Relaxed surfaces of Si13Al4PC15N3 (P3)

Miller indices refer to the conventional cell with roughly a = 5.3 Å, c = 15.1 Å. A slab's termination, or an adsorbate's site, needn't be the most stable one. Unless it was free, the lattice is the bulk crystal's, which may come from another functional.

A (0001) slab (4 Al, 15 C, 3 N, 1 P and 13 Si atoms), relaxed in r2SCAN with the first 12 atoms held:
36
Lattice="5.3408 0 0 -2.6704 4.6253 0 0 0 27.2192" pbc="T T F"
C 1.78 0 12.092
C -0.89 1.542 12.092
C 1.78 3.084 12.092
Si 0.888 1.543 12.696
Si -1.778 3.084 12.696
Si 0.89 4.623 12.696
C 0.888 1.543 14.603
C -1.778 3.085 14.603
C 0.89 4.622 14.603
Si 0 0 15.211
Si 2.67 1.542 15.2
Si 0 3.084 15.225
C 0 0 7.19
C 2.67 1.542 7.189
C 0 3.084 7.189
Si 3.56 0 7.591
Si 0.89 1.542 7.591
Si -1.78 3.083 7.591
N 3.56 0 9.429
N 0.89 1.542 9.429
N -1.78 3.083 9.429
Al 1.78 0 10.1
Al -0.89 1.541 10.1
Al 1.781 3.084 10.1
C 0 0 17.127
C 2.67 1.542 17.119
C 0 3.084 17.207
Si 1.768 0.038 17.738
Si 4.423 1.512 17.738
Si 1.819 3.075 17.738
C 1.761 0.142 19.678
C 4.337 1.454 19.678
C 1.913 3.029 19.678
Al 0 3.084 19.917
Si 0 0 20.153
P 2.67 1.542 20.455

A (10-10) slab (12 Al, 45 C, 9 N, 3 P and 39 Si atoms), relaxed in r2SCAN with the first 36 atoms held:
108
Lattice="5.3408 0 0 0 15.13 0 0 0 26.2816" pbc="T T F"
C 0 1.963 11.594
Si 3.577 2.498 11.585
N 3.545 4.274 11.602
Al 1.776 4.999 11.592
C 1.78 6.961 11.594
Si 3.562 7.565 11.593
C 3.563 9.472 11.593
Si 0 10.094 11.594
C 0 12.024 11.594
Si 1.804 12.601 11.605
C 1.908 14.503 11.642
Al 0 15.108 11.594
C 2.67 1.828 13.136
Si 0.874 2.498 13.126
N 0.905 4.274 13.145
Al 4.455 4.999 13.133
C 4.451 6.961 13.136
Si 0.888 7.565 13.135
C 0.888 9.472 13.134
Si 2.67 10.069 13.136
C 2.67 11.955 13.136
P 2.67 15.097 13.136
Si 4.429 12.601 13.151
C 4.346 14.503 13.223
C 1.758 14.503 14.543
C 0 1.896 14.678
Si 3.56 2.498 14.696
N 3.561 4.274 14.66
Al 1.781 4.999 14.683
C 1.78 6.961 14.678
Si 3.56 7.565 14.68
C 3.56 9.472 14.681
Si 0 10.08 14.678
C 0 11.984 14.678
Si 1.778 12.601 14.652
Si 0 15.128 14.678
C 2.678 1.952 6.905
N 0.796 4.209 7.038
C 4.462 6.924 6.996
C 0.905 9.463 6.983
C 2.701 11.992 6.981
Al 2.799 0.065 7.058
Al 4.558 5.072 7.132
C 4.551 14.434 7.052
Si 1.083 2.581 7.193
Si 0.69 7.702 7.218
Si 2.485 10.227 7.213
Si 4.313 12.702 7.23
Si 3.532 2.487 8.412
Al 1.77 4.993 8.447
C 5.319 1.792 8.489
N 3.542 4.267 8.512
C 1.789 6.948 8.496
Si 3.553 7.557 8.459
C 3.571 9.457 8.494
Si 5.338 10.08 8.464
C 0.033 11.947 8.522
Si 1.779 12.617 8.471
P 0.004 15.065 8.465
C 1.688 14.5 8.57
C 4.446 14.508 9.939
Si 2.684 0.005 10.044
C 2.681 1.903 10.049
N 0.886 4.279 10.042
Al 4.441 4.995 10.049
Si 4.446 12.611 10.041
Si 0.897 2.501 10.07
C 4.433 6.966 10.059
Si 0.871 7.569 10.065
C 0.877 9.476 10.06
Si 2.658 10.089 10.06
C 2.666 11.992 10.058
C 2.683 1.966 16.236
Si 0.919 2.506 16.185
N 0.875 4.274 16.237
Al 4.442 5.003 16.204
C 4.437 6.966 16.224
Si 0.878 7.567 16.201
C 0.879 9.478 16.229
Si 2.659 10.095 16.207
C 2.661 12.035 16.236
Si 4.471 12.599 16.211
Al 2.681 15.109 16.199
C 4.591 14.501 16.267
C 5.319 1.786 17.776
Si 3.547 2.502 17.8
N 3.562 4.267 17.79
Al 1.786 4.989 17.816
C 1.795 6.937 17.784
Si 3.561 7.546 17.811
C 3.573 9.446 17.781
Si 5.337 10.064 17.816
C 0.019 11.945 17.775
P 5.332 15.079 17.781
Si 1.768 12.587 17.85
C 1.656 14.479 17.894
Si 4.245 12.673 19.021
Si 2.792 0.126 19.068
Si 1.07 2.558 19.056
Al 4.597 5.078 19.138
Si 0.696 7.687 19.057
Si 2.485 10.182 19.065
C 4.38 14.448 19.116
N 0.829 4.181 19.247
C 2.671 1.874 19.312
C 4.468 6.918 19.288
C 0.899 9.444 19.301
C 2.675 11.939 19.328

A (11-20) slab (16 Al, 60 C, 12 N, 4 P and 52 Si atoms), relaxed in r2SCAN with the first 60 atoms held:
144
Lattice="9.2505 0 0 0 15.13 0 0 0 24.7108" pbc="T T F"
C 1.542 1.828 10.626
C 4.625 1.896 10.626
C 7.709 1.963 10.626
Si 1.542 10.069 10.626
Si 4.625 10.08 10.626
Si 7.709 10.094 10.626
C 1.542 11.955 10.626
C 4.625 11.984 10.626
C 7.709 12.024 10.626
P 1.542 15.097 10.626
Si 4.625 15.128 10.626
Al 7.709 15.108 10.626
Si 3.092 2.498 11.532
Si 6.177 2.498 11.5
Si 9.232 2.498 11.515
N 0.018 4.274 11.516
N 3.075 4.274 11.5
N 6.158 4.274 11.531
Si 3.084 7.565 11.518
Si 6.168 7.565 11.514
Si 9.248 7.565 11.516
C 3.085 9.472 11.518
C 6.169 9.472 11.513
C 9.248 9.472 11.516
C 1.455 14.503 12.301
Al 1.545 4.999 12.41
Al 4.62 4.999 12.406
Al 7.711 4.999 12.401
C 1.542 6.961 12.406
C 4.625 6.961 12.406
C 7.709 6.961 12.406
Si 1.527 12.601 12.385
Si 4.651 12.601 12.403
Si 7.698 12.601 12.43
C 4.76 14.503 12.383
C 7.661 14.503 12.534
C 6.167 1.828 13.296
C 0 1.896 13.296
C 3.084 1.963 13.296
Si 0 10.08 13.296
Si 3.084 10.094 13.296
Si 6.167 10.069 13.296
C 0 11.984 13.296
C 3.084 12.024 13.296
C 6.167 11.955 13.296
Si 0 15.128 13.296
Al 3.084 15.108 13.296
P 6.167 15.097 13.296
Si 1.552 2.498 14.17
Si 4.607 2.498 14.186
Si 7.718 2.498 14.203
N 1.532 4.274 14.201
N 4.643 4.274 14.187
N 7.7 4.274 14.171
Si 1.543 7.565 14.184
Si 4.623 7.565 14.186
Si 7.71 7.565 14.188
C 1.543 9.472 14.184
C 4.622 9.472 14.186
C 7.71 9.472 14.189
C 1.448 14.446 7.006
C 4.762 14.449 7.169
Si 4.628 12.746 7.271
Si 7.728 12.74 7.327
Si 1.519 12.765 7.262
C 7.66 14.465 7.346
Al 3.064 0.046 7.721
Si 0.07 10.024 7.745
Si 3.014 10.052 7.742
Si 0.03 0.04 7.869
P 6.156 0.043 7.938
C 0.009 11.916 7.92
C 6.168 11.894 7.862
C 3.074 11.961 7.897
C 6.169 1.781 8.061
C 9.247 1.843 8.127
C 3.085 1.895 8.207
Si 6.168 10.144 8.228
C 4.593 9.423 8.728
C 7.738 9.421 8.734
Si 1.517 2.601 8.773
Si 4.67 2.574 8.774
Si 7.689 2.556 8.774
C 1.546 9.439 8.816
N 1.529 4.29 8.929
N 4.651 4.28 8.903
N 7.697 4.276 8.881
Si 4.619 7.642 9.116
Si 7.715 7.639 9.113
Si 1.545 7.68 9.144
Al 3.094 4.872 9.622
Al 6.178 4.885 9.633
Al 9.23 4.883 9.628
C 0.001 6.922 9.681
C 3.084 6.916 9.679
C 6.168 6.928 9.674
Si 0.032 12.638 9.744
C 0.13 14.494 9.732
C 6.083 14.49 9.66
Si 3.067 12.643 9.755
Si 6.153 12.658 9.764
C 3.038 14.503 9.864
C 3.083 6.947 15.014
C 6.168 6.973 15.024
C 9.249 6.97 15.025
C 0.164 14.475 15.013
C 6.051 14.462 14.963
Al 0.007 5.036 15.065
Al 3.081 4.987 15.1
Al 6.16 5.041 15.069
Si 0.041 12.593 15.108
Si 6.118 12.557 15.098
Si 3.089 12.571 15.177
C 3.003 14.474 15.231
Si 4.568 15.112 15.748
C 1.544 11.919 15.86
C 4.625 11.981 15.922
C 7.707 12.165 15.932
Al 7.732 14.715 15.918
C 1.564 1.792 15.972
C 4.591 1.822 16.022
Si 1.538 10.113 16.013
Si 4.624 10.164 16.034
C 7.709 1.747 16.076
Si 7.713 10.262 16.091
P 1.502 15.02 16.091
Si 0.022 2.48 16.565
Si 6.157 2.481 16.59
C 3.089 9.34 16.617
C 6.181 9.398 16.625
C 9.232 9.399 16.651
N 3.077 4.197 16.885
Si 3.085 7.515 16.92
Si 6.173 7.54 16.898
Si 9.24 7.546 16.909
N 0.007 4.135 16.991
N 6.157 4.135 17.009
Si 3.051 2.368 17.145
Al 1.573 5.033 17.612
Al 4.584 5.03 17.614
Al 7.71 5.04 17.633
C 1.528 6.859 17.589
C 4.639 6.855 17.588
C 7.707 6.855 17.583

A (11-21) slab (16 Al, 60 C, 12 N, 4 P and 52 Si atoms), relaxed in r2SCAN with the first 57 atoms held:
144
Lattice="9.2505 0 0 -4.6253 15.3639 0 0 0 24.5431" pbc="T T F"
Si 0 0.926 10.461
Al 3.084 0.907 10.465
P 6.167 0.895 10.467
N -1.55 5.289 10.579
N 1.532 5.295 10.609
N 4.643 5.292 10.595
Si 1.552 3.54 10.888
Si 4.607 3.543 10.903
Si 7.718 3.546 10.92
C 0 8.093 11.004
C 3.084 8.093 11.004
C 6.167 8.093 11.005
C -1.542 13.233 11.001
C 1.542 13.166 11.013
C 4.625 13.194 11.008
Al -0.005 6.161 11.346
Al 3.086 6.16 11.341
Al 6.17 6.161 11.349
Si -1.542 11.333 11.336
Si 1.542 11.308 11.341
Si 4.625 11.319 11.339
C 6.08 0.602 12.22
C 0.134 0.617 12.301
C -3.082 10.874 12.319
C -0.003 10.875 12.321
C 3.085 10.875 12.324
C 3.036 0.643 12.449
Si 1.527 14.108 12.633
C 7.709 3.325 12.749
Si -0.002 8.997 12.652
Si 3.084 8.997 12.654
Si 6.168 8.996 12.651
Si -1.553 14.116 12.677
Si 4.651 14.111 12.651
C 1.542 3.193 12.773
C 4.625 3.26 12.761
P 1.542 1.359 13.096
Si 4.625 1.39 13.091
Al 7.709 1.371 13.094
N 0.018 5.756 13.225
N 3.075 5.754 13.209
N 6.158 5.759 13.239
Si -0.019 4.007 13.533
Si 3.092 4.01 13.549
Si 6.177 4.004 13.517
C -1.542 8.557 13.634
C 1.542 8.557 13.634
C 4.625 8.557 13.634
C -3.084 13.63 13.642
C 0 13.658 13.638
C 3.084 13.697 13.631
Al -1.54 6.624 13.97
Al 1.545 6.625 13.979
Al 4.62 6.625 13.975
Si -3.084 11.772 13.97
Si 0 11.783 13.968
Si 3.084 11.797 13.966
C 1.453 14.966 7.059
C -4.492 15.004 7.191
C -1.59 15.048 7.351
Si 1.521 13.329 7.532
Al 7.694 0.457 7.641
Si -1.553 13.335 7.62
Si 4.658 13.328 7.561
C 1.542 2.235 7.681
C 4.622 2.309 7.725
Si -0.001 8.516 7.737
Si 3.083 8.525 7.733
Si 6.168 8.505 7.739
P 1.53 0.478 7.833
Si 4.65 0.473 7.762
C 7.708 2.379 7.802
N 0.025 4.863 8.033
N 3.071 4.853 8.009
N 6.153 4.881 8.055
Si 0.041 3.171 8.22
Si 3.066 3.153 8.22
Si 6.142 3.198 8.207
C -1.538 7.692 8.322
C 1.545 7.704 8.322
C 4.618 7.699 8.321
C -3.083 12.559 8.291
C 0 12.583 8.287
C 3.084 12.613 8.256
Al -1.53 5.636 8.58
Al 4.601 5.649 8.578
Al 1.553 5.656 8.573
Si -0.004 10.761 8.748
Si 3.085 10.78 8.735
Si -3.082 10.744 8.75
C 1.459 0.113 9.628
C 4.754 0.134 9.692
C -1.54 10.396 9.735
C 1.545 10.4 9.722
C 4.62 10.399 9.727
C 7.664 0.166 9.816
Si -3.098 13.661 10.017
Si 0.026 13.666 10.03
Si 3.073 13.673 10.042
Si -1.541 8.537 10.067
Si 1.543 8.539 10.062
Si 4.623 8.538 10.064
C 6.171 2.708 10.185
C -0.005 2.777 10.174
C 3.086 2.845 10.155
C -1.54 11.307 14.826
C 1.544 11.314 14.828
C 4.621 11.309 14.826
C 1.452 0.99 14.968
C 4.746 0.996 15.004
C 7.65 1.022 15.241
Si -1.54 9.538 15.212
Si 1.542 9.537 15.213
Si 4.622 9.539 15.214
C 6.17 3.723 15.37
C -0.016 3.773 15.438
Si -3.104 14.361 15.425
Si 0.013 14.402 15.432
Si -0.064 1.912 15.459
C 3.077 3.873 15.477
Si 3.079 14.393 15.484
Al 3.108 1.889 15.55
P 6.123 1.839 15.919
N -1.548 6.475 15.909
N 1.531 6.498 15.911
N 4.636 6.458 15.936
Si 4.673 4.548 16.235
C -0.002 9.44 16.347
C 3.083 9.432 16.348
C 6.167 9.443 16.347
C 1.536 13.714 16.272
C 4.622 13.733 16.285
C -1.544 13.779 16.264
Si 7.663 4.515 16.401
Si 1.514 4.553 16.404
Al -0.01 7.425 16.464
Al 3.075 7.423 16.47
Al 6.18 7.429 16.478
Si -1.544 11.922 16.625
Si 4.62 11.895 16.64
Si 1.542 11.883 16.651
C -3.083 10.846 16.991
C -0.007 10.842 16.995
C 3.084 10.831 17.006
